Relaxed structures: Fm-3m Au(110) on P21/c Ba3P14(10-1)

11 cells of Au(110) on 1 of Ba3P14(10-1), with [3-3-2] along [101]; the film is strained by +3.6% and −4.7% in the plane and +1.5% along its normal. The learned potential PET-MAD placed the film on the substrate, for up to three pairs of terminations. DFT then relaxed up to 6 Å on each side of the interface, with the rest of the substrate held and the rest of the film rigid, and the same atoms of each slab alone.

The interface (Au88Ba18P84), relaxed in r2SCAN+rVV10:
190
Lattice="9.9856 0 0 0 12.9938 0 0 0 46.08" pbc="T T F"
P 2.057 5.456 6.558
P 2.893 3.464 6.935
Ba 9.083 4.778 7.774
P 4.709 3.881 8.088
P 1.548 2.726 8.52
P 2.101 6.174 8.573
P 8.724 8.335 8.753
P 6.652 7.504 8.97
Ba 9.952 12.915 9.536
P 3.833 5.172 9.554
P 6.986 0.926 9.786
P 1.699 4.38 9.935
P 8.809 9.999 10.107
P 8.324 6.595 10.166
P 7.95 2.837 10.28
P 5.655 8.833 10.331
Ba 3.966 2.028 10.719
Ba 1.326 8.31 11.264
P 9.695 2.355 11.535
P 7.355 9.344 11.602
P 6.946 0.127 11.798
P 6.575 3.608 11.785
P 3.654 11.075 11.921
P 8.287 7.406 12.139
P 1.539 11.881 12.201
Ba 5.137 6.483 12.494
P 8.663 1.059 12.923
P 6.588 1.924 13.147
P 1.961 5.659 13.11
P 3.248 12.886 13.218
P 3.723 9.429 13.347
P 2.86 3.7 13.487
P 0.599 10.601 13.636
Ba 8.867 4.537 13.904
Ba 6.343 11.034 14.457
P 4.625 4.104 14.726
P 2.364 10.197 14.875
P 1.502 2.932 15.014
P 1.977 6.389 15.143
P 8.623 8.421 15.215
P 3.27 12.167 15.244
P 6.502 7.6 15.465
Ba 0.103 0 15.815
P 3.689 5.394 16.164
P 6.922 0.827 16.386
P 1.569 4.573 16.415
P 8.215 6.605 16.486
P 8.69 10.062 16.615
P 7.827 2.797 16.755
P 5.566 8.889 16.904
Ba 3.849 1.96 17.173
Ba 1.324 8.457 17.725
P 9.592 2.392 17.994
P 7.332 9.294 18.143
P 6.469 3.565 18.283
P 6.944 0.108 18.411
P 8.237 7.324 18.512
P 3.604 11.07 18.483
P 1.484 11.891 18.733
Ba 5.07 6.497 19.083
P 8.657 1.103 19.432
P 6.536 1.924 19.683
P 1.903 5.67 19.654
P 3.196 12.886 19.755
P 3.671 9.429 19.883
P 2.809 3.7 20.023
P 0.548 10.601 20.172
Ba 8.816 4.537 20.441
Ba 6.292 11.034 20.993
P 4.574 4.104 21.262
P 2.313 10.197 21.411
P 1.45 2.932 21.551
P 1.962 6.378 21.691
P 8.683 8.201 21.71
P 3.224 12.169 21.784
P 6.58 7.407 21.979
Ba 0.062 0.016 22.368
P 3.673 5.402 22.742
P 8.719 9.988 22.946
P 1.55 4.572 22.982
P 8.238 6.497 23.17
P 6.951 0.668 23.298
P 5.551 8.736 23.318
P 7.878 2.701 23.36
Ba 3.954 1.94 23.532
Ba 1.222 8.361 24.194
P 7.31 9.31 24.446
P 6.413 3.729 24.641
P 3.313 11.015 24.641
P 9.575 2.438 24.709
P 8.156 7.41 25.134
P 1.153 11.683 25.291
P 6.796 0.25 25.4
P 2.945 12.862 25.842
P 3.884 9.439 26.041
P 8.518 1.489 26.293
P 6.453 2.365 26.269
Ba 5.387 6.164 26.49
P 0.646 10.288 26.916
Ba 6.86 10.343 27.383
P 2.678 10.172 27.646
P 3.314 12.291 27.894
Au 5.252 2.833 28.194
Au 9.347 1.05 28.406
Au 5.256 12.914 29.028
Au 2.134 0.906 29.104
Au 3.077 4.237 29.287
Au 8.031 6.796 29.314
Au 0.025 10.566 29.278
Au 0.638 5.602 29.412
Au 5.517 7.903 29.414
Au 2.892 9.023 29.583
Au 7.707 12.09 29.744
Au 5.683 5.158 29.814
Au 7.104 1.71 30.152
Au 0.81 2.953 30.19
Au 8.326 4.29 30.38
Au 4.245 2.106 30.649
Au 0.408 8.055 30.618
Au 7.799 9.291 30.627
Au 5.236 10.456 30.638
Au 3.212 6.628 30.72
Au 0.04 12.973 30.826
Au 2.537 11.56 30.867
Au 6.335 3.443 32.139
Au 0.073 10.414 32.147
Au 4.759 12.79 32.137
Au 2.108 1.088 32.203
Au 9.041 2.188 32.189
Au 3.627 4.396 32.222
Au 0.905 5.624 32.197
Au 8.172 6.823 32.151
Au 5.5 8.03 32.222
Au 2.772 9.131 32.285
Au 7.35 11.566 32.363
Au 6.898 0.996 33.61
Au 1.355 3.309 33.632
Au 8.637 4.52 33.611
Au 5.947 5.697 33.627
Au 3.234 6.798 33.646
Au 0.484 8.028 33.631
Au 5.021 10.415 33.646
Au 9.643 12.792 33.631
Au 4.232 2.124 33.661
Au 7.788 9.17 33.653
Au 2.329 11.593 33.669
Au 1.874 0.95 35.112
Au 9.136 2.131 35.112
Au 6.413 3.312 35.112
Au 3.69 4.494 35.112
Au 0.966 5.675 35.112
Au 8.229 6.856 35.112
Au 5.505 8.037 35.112
Au 2.782 9.219 35.112
Au 0.059 10.4 35.112
Au 7.321 11.581 35.112
Au 4.598 12.762 35.112
Au 6.871 0.951 36.566
Au 4.148 2.132 36.566
Au 1.424 3.314 36.566
Au 8.687 4.495 36.566
Au 5.963 5.676 36.566
Au 3.24 6.857 36.566
Au 0.516 8.039 36.566
Au 7.779 9.22 36.566
Au 5.055 10.401 36.566
Au 2.332 11.582 36.566
Au 9.594 12.764 36.566
Au 1.877 0.953 38.135
Au 9.14 2.135 38.135
Au 6.416 3.316 38.135
Au 3.693 4.497 38.135
Au 0.97 5.678 38.135
Au 8.232 6.859 38.135
Au 5.509 8.041 38.135
Au 2.785 9.222 38.135
Au 0.062 10.403 38.135
Au 7.324 11.585 38.135
Au 4.601 12.766 38.135
Au 6.87 0.952 39.459
Au 4.147 2.134 39.459
Au 1.423 3.315 39.459
Au 8.685 4.496 39.459
Au 5.962 5.677 39.459
Au 3.239 6.859 39.459
Au 0.515 8.04 39.459
Au 7.778 9.221 39.459
Au 5.054 10.402 39.459
Au 2.331 11.584 39.459
Au 9.593 12.765 39.459

The strained slab of Fm-3m Au(110) alone (Au88), relaxed in r2SCAN+rVV10:
88
Lattice="9.9856 0 0 0 12.9938 0 0 0 25.6" pbc="T T F"
Au 0.208 12.796 7.285
Au 5.306 2.443 7.555
Au 7.673 1.065 7.881
Au 2.582 0.995 8.043
Au 7.556 11.405 8.263
Au 0.144 2.364 8.36
Au 2.565 3.736 8.411
Au 0.162 10.312 8.386
Au 5.154 12.824 8.365
Au 7.671 3.699 8.502
Au 2.661 9.05 8.485
Au 7.585 6.398 8.625
Au 5.12 7.687 8.552
Au 5.169 4.947 8.728
Au 0.101 5.074 8.654
Au 2.719 6.378 9.052
Au 0.264 7.763 9.377
Au 7.702 9.022 9.548
Au 5.109 10.309 9.472
Au 2.497 11.629 9.505
Au 9.487 12.805 9.873
Au 4.23 2.118 9.974
Au 1.823 0.975 11.038
Au 9.108 2.254 11.06
Au 6.489 3.358 11.075
Au 3.673 4.561 11.139
Au 7.255 11.544 11.109
Au 0.996 5.64 11.192
Au 8.285 6.817 11.227
Au 5.549 8.039 11.218
Au 2.837 9.258 11.197
Au 0.072 10.336 11.16
Au 4.611 12.676 11.164
Au 6.868 0.96 12.486
Au 1.42 3.28 12.534
Au 5.976 5.662 12.541
Au 8.687 4.477 12.574
Au 3.277 6.874 12.555
Au 0.578 8.037 12.573
Au 7.826 9.228 12.591
Au 5.075 10.402 12.616
Au 2.287 11.618 12.555
Au 9.565 12.784 12.601
Au 4.138 2.129 12.657
Au 1.884 0.952 14.046
Au 9.147 2.134 14.046
Au 6.423 3.315 14.046
Au 3.7 4.496 14.046
Au 0.977 5.677 14.046
Au 8.239 6.859 14.046
Au 5.516 8.04 14.046
Au 2.792 9.221 14.046
Au 0.069 10.402 14.046
Au 7.331 11.583 14.046
Au 4.608 12.765 14.046
Au 6.881 0.954 15.499
Au 4.158 2.135 15.499
Au 1.435 3.316 15.499
Au 8.697 4.497 15.499
Au 5.973 5.679 15.499
Au 3.25 6.86 15.499
Au 0.527 8.041 15.499
Au 7.789 9.222 15.499
Au 5.066 10.404 15.499
Au 2.342 11.585 15.499
Au 9.605 12.766 15.499
Au 1.888 0.956 17.068
Au 9.15 2.137 17.068
Au 6.427 3.318 17.068
Au 3.703 4.5 17.068
Au 0.98 5.681 17.068
Au 8.242 6.862 17.068
Au 5.519 8.043 17.068
Au 2.796 9.225 17.068
Au 0.072 10.406 17.068
Au 7.335 11.587 17.068
Au 4.611 12.768 17.068
Au 6.88 0.955 18.393
Au 4.157 2.136 18.393
Au 1.434 3.317 18.393
Au 8.696 4.498 18.393
Au 5.973 5.68 18.393
Au 3.249 6.861 18.393
Au 0.526 8.042 18.393
Au 7.788 9.223 18.393
Au 5.065 10.405 18.393
Au 2.341 11.586 18.393
Au 9.604 12.767 18.393
